Relaxed structures from a DFT study of C on Al's site next to C on O's site in Al2O3 (R-3c)

They can include metastable forms, forms that only their symmetry keeps from distorting, and reference structures, such as a clean host or a free molecule. Many lattices were held, and may come from another functional. Learned potentials proposed many of the starting structures, and made any amorphous part.

A supercell with the defect (31 Al, 2 C and 47 O atoms, charge -3), relaxed in r2SCAN:
80
Lattice="4.7596 8.2438 0 9.5191 0 0 4.7596 -2.7479 -8.6642" pbc="T T T"
Al 9.542 0.009 -8.458
Al 16.662 4.128 -8.502
Al 14.276 0.011 -8.436
Al 11.901 4.128 -8.422
O 5.583 -1.371 -7.703
O 7.941 -0.01 -7.737
O 12.66 5.546 -7.677
O 10.452 -1.371 -7.599
O 12.618 -0.1 -7.59
O 10.264 1.496 -7.598
O 14.998 1.519 -7.616
O 8.059 2.749 -7.603
O 12.816 2.738 -7.582
O 10.244 4.002 -7.584
O 15.005 4.033 -7.595
O 17.398 5.608 -7.602
Al 7.175 1.295 -6.815
Al 11.899 1.371 -6.736
Al 9.632 5.573 -6.735
Al 14.149 5.577 -6.726
Al 11.88 -1.419 -6.279
Al 9.506 2.778 -6.267
Al 14.303 2.763 -6.282
C 6.396 0.035 -5.512
O 3.973 -1.511 -5.406
O 8.993 -1.488 -5.362
O 11.2 0.113 -5.422
O 8.635 1.395 -5.412
O 13.35 1.39 -5.415
O 6.402 2.635 -5.406
O 11.169 2.62 -5.422
O 8.713 4.18 -5.404
O 13.546 4.227 -5.429
O 10.826 5.312 -5.374
O 15.774 5.455 -5.419
C 6.846 -0.854 -4.76
Al 9.55 0.005 -4.575
Al 7.113 4.105 -4.582
Al 11.892 4.142 -4.602
Al 4.658 -0.031 -4.538
Al 7.156 1.403 -4.099
Al 11.891 1.403 -4.1
Al 9.479 5.421 -4.115
Al 14.309 5.521 -4.121
O 12.629 2.864 -3.265
O 5.675 4.109 -3.261
O 12.652 5.342 -3.251
O 3.261 0.027 -3.246
O 5.483 1.255 -3.233
O 10.287 1.282 -3.25
O 7.865 2.869 -3.236
O 10.428 4.098 -3.209
O 7.836 5.37 -3.239
O 15.036 6.981 -3.206
O 8.175 0.13 -3.146
O 10.042 6.914 -3.128
Al 11.862 6.91 -2.738
Al 4.743 2.741 -2.409
Al 9.535 2.735 -2.384
Al 7.14 6.877 -2.38
Al 4.741 -0.001 -1.881
Al 9.542 0.003 -1.88
Al 7.139 4.125 -1.937
Al 11.896 4.131 -1.918
O 1.661 -0.114 -1.074
O 6.413 -0.101 -1.115
O 4.039 1.493 -1.099
O 8.775 1.518 -1.104
O 6.231 2.752 -1.09
O 10.978 2.758 -1.085
O 4.069 4.039 -1.143
O 8.777 4.023 -1.082
O 6.411 5.594 -1.077
O 11.17 5.606 -1.092
O 8.574 6.846 -1.085
O 13.378 6.873 -1.079
Al 7.15 1.362 -0.243
Al 4.754 5.508 -0.246
Al 9.532 5.509 -0.245
Al 2.381 1.388 -0.022

A supercell with the defect (31 Al, 2 C and 47 O atoms, charge -3), relaxed in HSE06:
80
Lattice="4.7596 8.2438 0 9.5191 0 0 4.7596 -2.7479 -8.6642" pbc="T T T"
Al 9.543 0.01 -8.459
Al 16.662 4.129 -8.501
Al 14.275 0.01 -8.435
Al 11.902 4.127 -8.421
O 5.583 -1.371 -7.703
O 7.941 -0.009 -7.741
O 12.662 5.546 -7.68
O 10.452 -1.37 -7.599
O 12.618 -0.101 -7.59
O 10.264 1.496 -7.597
O 14.997 1.519 -7.618
O 8.06 2.749 -7.603
O 12.816 2.737 -7.581
O 10.245 4.003 -7.583
O 15.005 4.031 -7.595
O 17.398 5.609 -7.601
Al 7.177 1.297 -6.821
Al 11.899 1.37 -6.736
Al 9.633 5.574 -6.734
Al 14.149 5.577 -6.725
Al 11.879 -1.42 -6.278
Al 9.506 2.778 -6.264
Al 14.303 2.763 -6.281
C 6.397 0.036 -5.52
O 3.973 -1.511 -5.407
O 8.993 -1.491 -5.36
O 11.201 0.113 -5.423
O 8.635 1.394 -5.412
O 13.35 1.389 -5.414
O 6.402 2.632 -5.406
O 11.17 2.619 -5.421
O 8.712 4.179 -5.403
O 13.545 4.227 -5.429
O 10.823 5.312 -5.37
O 15.775 5.454 -5.418
C 6.84 -0.843 -4.76
Al 9.55 0.003 -4.578
Al 7.113 4.104 -4.584
Al 11.891 4.142 -4.603
Al 4.655 -0.031 -4.535
Al 7.157 1.405 -4.096
Al 11.89 1.403 -4.099
Al 9.479 5.419 -4.113
Al 14.311 5.522 -4.12
O 10.286 1.281 -3.25
O 12.629 2.865 -3.266
O 5.676 4.109 -3.261
O 12.65 5.344 -3.252
O 3.261 0.027 -3.246
O 5.484 1.255 -3.234
O 7.866 2.868 -3.235
O 10.428 4.097 -3.208
O 7.837 5.369 -3.238
O 15.037 6.98 -3.205
O 8.176 0.127 -3.146
O 10.043 6.916 -3.126
Al 11.862 6.91 -2.737
Al 4.743 2.74 -2.411
Al 9.536 2.733 -2.384
Al 7.14 6.877 -2.381
Al 4.742 -0.002 -1.878
Al 9.542 0.002 -1.879
Al 7.14 4.125 -1.935
Al 11.896 4.131 -1.916
O 1.661 -0.115 -1.075
O 6.414 -0.101 -1.113
O 4.041 1.494 -1.101
O 8.775 1.517 -1.104
O 6.232 2.752 -1.089
O 10.978 2.758 -1.086
O 4.07 4.039 -1.144
O 8.777 4.022 -1.081
O 6.412 5.594 -1.077
O 11.17 5.606 -1.092
O 8.574 6.845 -1.085
O 13.378 6.872 -1.078
Al 7.15 1.362 -0.243
Al 4.754 5.509 -0.247
Al 9.533 5.508 -0.246
Al 2.381 1.388 -0.022

A supercell with the defect (31 Al, 2 C and 47 O atoms, charge -3), relaxed in PBEsol:
80
Lattice="4.7596 8.2438 0 9.5191 0 0 4.7596 -2.7479 -8.6642" pbc="T T T"
Al 9.541 0.01 -8.456
Al 16.659 4.129 -8.497
Al 14.276 0.012 -8.432
Al 11.9 4.128 -8.42
O 5.585 -1.369 -7.697
O 7.94 -0.013 -7.731
O 12.656 5.548 -7.673
O 10.451 -1.371 -7.599
O 12.615 -0.102 -7.59
O 10.263 1.499 -7.598
O 14.998 1.521 -7.616
O 8.057 2.75 -7.604
O 12.817 2.738 -7.583
O 10.241 4.004 -7.587
O 15.003 4.035 -7.595
O 17.398 5.609 -7.602
Al 7.173 1.293 -6.809
Al 11.898 1.372 -6.738
Al 9.626 5.572 -6.735
Al 14.15 5.575 -6.727
Al 11.878 -1.415 -6.278
Al 9.507 2.779 -6.268
Al 14.302 2.763 -6.282
C 6.407 0.021 -5.508
O 3.973 -1.511 -5.406
O 8.971 -1.487 -5.364
O 11.197 0.114 -5.422
O 8.635 1.398 -5.412
O 13.351 1.389 -5.416
O 6.405 2.631 -5.413
O 11.17 2.621 -5.423
O 8.718 4.191 -5.413
O 13.547 4.226 -5.427
O 10.837 5.328 -5.377
O 15.764 5.458 -5.423
C 6.864 -0.884 -4.756
Al 9.543 0.007 -4.575
Al 7.114 4.105 -4.586
Al 11.893 4.143 -4.6
Al 4.67 -0.03 -4.542
Al 7.151 1.396 -4.102
Al 11.892 1.401 -4.1
Al 9.482 5.428 -4.114
Al 14.305 5.52 -4.117
O 12.628 2.863 -3.265
O 5.676 4.108 -3.263
O 3.262 0.028 -3.245
O 5.482 1.253 -3.234
O 10.285 1.281 -3.249
O 7.865 2.871 -3.242
O 10.431 4.1 -3.213
O 12.658 5.332 -3.242
O 7.835 5.371 -3.244
O 15.031 6.984 -3.209
O 8.173 0.137 -3.143
O 10.039 6.915 -3.125
Al 11.866 6.906 -2.725
Al 4.743 2.74 -2.413
Al 9.533 2.736 -2.389
Al 7.14 6.878 -2.386
Al 4.738 0 -1.88
Al 9.544 0.007 -1.878
Al 7.138 4.126 -1.938
Al 11.898 4.127 -1.914
O 1.663 -0.112 -1.074
O 6.413 -0.103 -1.116
O 4.035 1.495 -1.098
O 8.775 1.521 -1.103
O 6.23 2.75 -1.092
O 10.978 2.756 -1.084
O 4.072 4.036 -1.141
O 8.778 4.022 -1.085
O 6.41 5.596 -1.08
O 11.171 5.61 -1.097
O 8.571 6.846 -1.086
O 13.371 6.873 -1.087
Al 7.149 1.362 -0.246
Al 4.751 5.509 -0.25
Al 9.532 5.51 -0.25
Al 2.38 1.388 -0.024

A supercell with the defect (31 Al, 2 C and 47 O atoms, charge -3), relaxed in RPBE:
80
Lattice="4.7596 8.2438 0 9.5191 0 0 4.7596 -2.7479 -8.6642" pbc="T T T"
Al 9.541 0.009 -8.455
Al 16.659 4.129 -8.498
Al 14.277 0.012 -8.431
Al 11.899 4.129 -8.419
O 5.587 -1.365 -7.689
O 7.944 -0.018 -7.721
O 12.651 5.546 -7.664
O 10.448 -1.373 -7.6
O 12.618 -0.098 -7.59
O 10.265 1.495 -7.598
O 15 1.518 -7.616
O 8.052 2.749 -7.603
O 12.812 2.738 -7.583
O 10.241 4.007 -7.589
O 15.005 4.04 -7.595
O 17.402 5.604 -7.601
Al 7.172 1.291 -6.808
Al 11.899 1.372 -6.738
Al 9.628 5.573 -6.736
Al 14.149 5.575 -6.728
Al 11.879 -1.416 -6.278
Al 9.506 2.778 -6.269
Al 14.302 2.763 -6.282
C 6.402 0.024 -5.512
O 3.973 -1.507 -5.407
O 8.965 -1.484 -5.369
O 11.195 0.11 -5.423
O 8.638 1.396 -5.413
O 13.355 1.389 -5.417
O 6.403 2.634 -5.413
O 11.168 2.624 -5.423
O 8.717 4.187 -5.414
O 13.545 4.223 -5.427
O 10.845 5.33 -5.383
O 15.768 5.458 -5.423
C 6.862 -0.879 -4.759
Al 9.542 0.006 -4.577
Al 7.115 4.105 -4.586
Al 11.893 4.143 -4.602
Al 4.672 -0.029 -4.543
Al 7.15 1.395 -4.105
Al 11.892 1.4 -4.1
Al 9.484 5.427 -4.117
Al 14.305 5.521 -4.121
O 12.63 2.86 -3.265
O 5.672 4.109 -3.263
O 3.26 0.027 -3.246
O 5.484 1.256 -3.235
O 10.288 1.284 -3.249
O 7.867 2.867 -3.242
O 10.427 4.1 -3.215
O 12.66 5.337 -3.243
O 7.837 5.374 -3.245
O 15.033 6.98 -3.211
O 8.169 0.138 -3.142
O 10.042 6.91 -3.123
Al 11.866 6.907 -2.728
Al 4.743 2.74 -2.412
Al 9.533 2.735 -2.389
Al 7.14 6.878 -2.386
Al 4.738 0 -1.88
Al 9.544 0.006 -1.878
Al 7.138 4.125 -1.939
Al 11.898 4.128 -1.914
O 1.661 -0.106 -1.073
O 6.412 -0.099 -1.116
O 4.031 1.491 -1.097
O 8.775 1.517 -1.101
O 6.234 2.75 -1.092
O 10.984 2.755 -1.083
O 4.068 4.039 -1.14
O 8.776 4.026 -1.085
O 6.408 5.593 -1.08
O 11.169 5.606 -1.097
O 8.575 6.847 -1.084
O 13.374 6.872 -1.089
Al 7.149 1.361 -0.246
Al 4.75 5.509 -0.25
Al 9.532 5.51 -0.249
Al 2.381 1.388 -0.02
